Relaxed crystal structures

Th2Co2In (P4/mbm), relaxed in r2SCAN:
{"group": "P4/mbm", "cell": {"a": 7.525, "c": 3.666}, "sites": [["Th", "4g", 0.1692, 0.6692, 0], ["Co", "4h", 0.3689, 0.8689, 0.5], ["In", "2b", 0, 0, 0.5]]}

La2Co2In (Cmmm), relaxed in r2SCAN:
{"group": "Cmmm", "cell": {"a": 3.961, "b": 14.374, "c": 4.223}, "sites": [["La", "4i", 0, 0.1338, 0], ["Co", "4j", 0, 0.2878, 0.5], ["In", "2c", 0.5, 0, 0.5]]}

Ti2Co2In (P4/mbm), relaxed in r2SCAN:
{"group": "P4/mbm", "cell": {"a": 7.014, "c": 2.99}, "sites": [["Ti", "4g", 0.1598, 0.6598, 0], ["Co", "4h", 0.3693, 0.8693, 0.5], ["In", "2b", 0, 0, 0.5]]}

Th2Fe2In (Cmmm), relaxed in r2SCAN:
{"group": "Cmmm", "cell": {"a": 4.13, "b": 14.285, "c": 3.937}, "sites": [["Th", "4i", 0, 0.1381, 0], ["Fe", "4j", 0, 0.2946, 0.5], ["In", "2c", 0.5, 0, 0.5]]}

Th2Fe2In (I4/mmm), relaxed in r2SCAN:
{"group": "I4/mmm", "cell": {"a": 3.501, "c": 19.126}, "sites": [["In", "2a", 0, 0, 0], ["Fe", "4d", 0, 0.5, 0.25], ["Th", "4e", 0, 0, 0.3763]]}

Th2Fe2In (P-6m2), relaxed in r2SCAN:
{"group": "P-6m2", "cell": {"a": 3.92, "c": 9.199}, "sites": [["Th", "2g", 0, 0, 0.213], ["Fe", "1c", "1/3", "2/3", 0], ["Fe", "1e", "2/3", "1/3", 0], ["In", "1d", "1/3", "2/3", 0.5]]}

Zr2Fe2In (Cmmm), relaxed in r2SCAN:
{"group": "Cmmm", "cell": {"a": 3.695, "b": 14.007, "c": 3.526}, "sites": [["Zr", "4i", 0, 0.1361, 0], ["Fe", "4j", 0, 0.301, 0.5], ["In", "2c", 0.5, 0, 0.5]]}

Th2Fe2In (Immm), relaxed in r2SCAN:
{"group": "Immm", "cell": {"a": 8.83, "b": 5.84, "c": 4.392}, "sites": [["In", "2a", 0, 0, 0], ["Th", "4f", 0.2032, 0.5, 0], ["Fe", "4h", 0, 0.3006, 0.5]]}

Th2Mn2In (Cmmm), relaxed in r2SCAN:
{"group": "Cmmm", "cell": {"a": 4.697, "b": 14.648, "c": 3.544}, "sites": [["Th", "4i", 0, 0.1325, 0], ["Mn", "4j", 0, 0.3014, 0.5], ["In", "2c", 0.5, 0, 0.5]]}
